Relaxed point defects in Hg2CrO5 (P-1)

Each is one defect in a periodic cell, named by the atoms that it adds and removes. Nearby atoms may have rearranged, and its site needn't be the most stable one. Unless it was free, the lattice is the bulk crystal's, which may come from another functional.

One O vacancy (Cr10Hg20O49), relaxed in r2SCAN:
79
Lattice="-0.0146 7.7057 -6.9521 10.0971 6.1054 0.0002 18.7478 1.6003 -6.9523" pbc="T T T"
Hg 18.762 9.257 -13.805
O 21.019 10.748 -13.709
O 23.29 11.511 -12.588
Cr 21.732 11.132 -12.305
O 19.081 8.243 -12.071
O 23.482 14.544 -12.142
Hg 25.118 13.311 -11.981
O 20.927 12.412 -11.555
O 26.843 12.318 -11.491
O 16.157 9.849 -11.293
O 21.704 9.791 -11.321
Hg 12.195 8.459 -10.458
Hg 18.031 8.36 -10.282
O 18.517 13.377 -9.624
O 14.261 7.257 -9.522
O 20.256 7.264 -9.483
O 19.249 10.733 -9.389
O 13.584 10.657 -9.3
O 25.071 10.742 -9.321
Hg 9.406 9.759 -8.9
Hg 21.017 9.809 -8.914
Hg 15.317 9.646 -8.811
Hg 26.809 9.756 -8.848
O 11.093 8.59 -8.724
O 22.774 8.764 -8.701
Cr 18.492 12.046 -8.627
Cr 20.026 5.929 -8.548
Cr 14.269 5.958 -8.512
O 16.975 8.47 -8.531
Cr 12.804 11.969 -8.543
O 18.426 5.685 -8.415
O 11.236 11.628 -8.292
O 16.952 11.666 -8.323
O 12.732 5.608 -8.126
O 9.132 6.3 -7.232
O 15.082 6.322 -7.155
O 20.642 6.23 -7.072
Hg 5.77 7.737 -7.09
O 13.505 12.323 -7.127
Hg 11.467 7.644 -6.954
Hg 23.095 7.733 -6.976
O 8.176 9.119 -6.75
O 19.527 9.115 -6.771
O 15.349 3.044 -6.687
O 13.72 9.073 -6.713
Hg 17.349 7.494 -6.596
O 16.142 9.696 -5.857
O 17.678 3.856 -5.729
O 11.763 3.592 -5.648
O 10.436 9.728 -5.513
Cr 10.192 3.304 -5.377
Cr 14.606 9.39 -5.405
Cr 16.144 3.437 -5.338
O 6.05 6.735 -5.329
Cr 8.86 9.407 -5.312
Hg 19.104 5.829 -5.166
O 11.82 6.643 -5.201
Hg 7.773 5.641 -5.086
Hg 2.108 5.602 -4.981
Hg 13.586 5.621 -5.009
O 9.495 4.638 -4.583
O 15.405 4.773 -4.56
O 3.863 4.593 -4.541
O 10.056 1.954 -4.419
O 14.636 8.038 -4.442
O 8.728 8.058 -4.369
Hg 16.743 6.914 -3.876
Hg 5.034 6.975 -3.547
Hg 10.814 6.838 -3.412
O 12.898 5.59 -2.571
O 7.083 5.713 -2.606
O 7.694 3.047 -2.481
O 2.02 2.993 -2.339
Hg 3.797 2.02 -1.971
O 5.536 0.948 -1.923
Cr 6.992 4.366 -1.656
O 9.78 7.055 -1.649
O 5.427 4.056 -1.367
O 7.744 4.65 -0.251
